Relaxed point defects in Ca3Cr2Si3O12 (Ia-3d)

Each is one defect in a periodic cell, named by the atoms that it adds and removes. Nearby atoms may have rearranged, and its site needn't be the most stable one. Unless it was free, the lattice is the bulk crystal's, which may come from another functional.

One interstitial H atom (Ca12Cr8HO48Si12, net moment 1 μB), relaxed in r2SCAN+U with the lattice free:
81
Lattice="6.0165 5.9978 -6.0222 5.9944 6.0414 6.0436 6.0125 -6.0159 5.9999" pbc="T T T"
Cr 6.019 5.987 -6.009
O 7.167 3.555 -3.485
Cr 9.007 2.97 -2.997
Ca 7.524 5.955 -3.036
Cr 9.024 9.024 -2.987
Cr 3.031 3.022 -2.938
O 9.523 4.827 -2.45
O 5.542 5.456 -1.844
Ca 5.979 3.003 -1.504
O 8.451 2.495 -1.137
O 9.638 8.539 -1.141
O 3.724 3.521 -0.926
O 7.892 6.353 -0.689
O 11.456 4.124 -0.449
Si 9.048 7.383 -0.17
Cr 6.03 -0.005 -0.005
Ca 3.026 1.53 0.016
Si 9.026 1.46 0.01
Ca 9.03 4.436 0.013
Cr 6.009 6.001 0.002
O 5.476 1.833 0.489
O 6.584 4.152 0.487
O 10.17 6.43 0.524
O 11.456 10.158 0.488
O 1.864 -0.474 0.563
O 7.881 0.429 0.578
O 9.596 2.488 1.164
H 7.616 7.638 1.404
Si 6.02 2.994 1.514
Ca 12.042 2.988 1.526
Si 12.029 8.999 1.515
O 5.542 -0.558 1.859
O 11.581 0.569 1.852
O 12.492 5.442 1.885
O 9.516 -1.114 2.398
O 3.476 1.151 2.468
O 4.868 3.574 2.539
O 8.553 4.843 2.458
O 10.888 8.407 2.514
O 7.17 2.429 2.552
Si 4.518 0 3.018
Ca 7.538 -0.027 3.031
Si 10.532 0.012 2.998
Cr 9.032 2.994 3.027
Ca 10.52 6.037 3.026
Si 13.523 6.009 3.038
Si 7.54 5.975 3.086
O 7.107 -2.417 3.476
O 13.191 2.431 3.528
O 10.89 3.57 3.508
O 9.509 1.152 3.607
O 14.568 4.866 3.609
O 8.54 7.121 3.653
O 5.553 0.56 4.168
O 6.451 5.427 4.179
O 12.493 6.584 4.184
Si 6.004 -3.014 4.522
Ca 6.026 3.013 4.524
Si 12.038 3.01 4.547
O 8.448 3.501 4.882
O 6.584 -4.166 5.547
O 7.906 -0.474 5.494
O 10.163 5.559 5.48
O 16.163 6.465 5.477
O 11.476 1.869 5.596
O 12.592 4.172 5.579
Cr 6.037 -0.015 6.031
Ca 9.01 1.521 6.032
Si 9.003 4.539 6.032
Si 9.064 -1.477 6.118
Ca 15.031 4.489 6.072
O 6.596 1.864 6.491
O 10.185 -0.394 6.687
O 14.26 2.289 6.966
O 8.407 -2.504 7.235
O 9.552 3.5 7.193
Ca 11.847 3.17 7.565
O 12.602 0.611 7.877
O 8.528 1.166 8.488
Ca 10.518 0.032 9.049
O 10.842 2.43 9.543
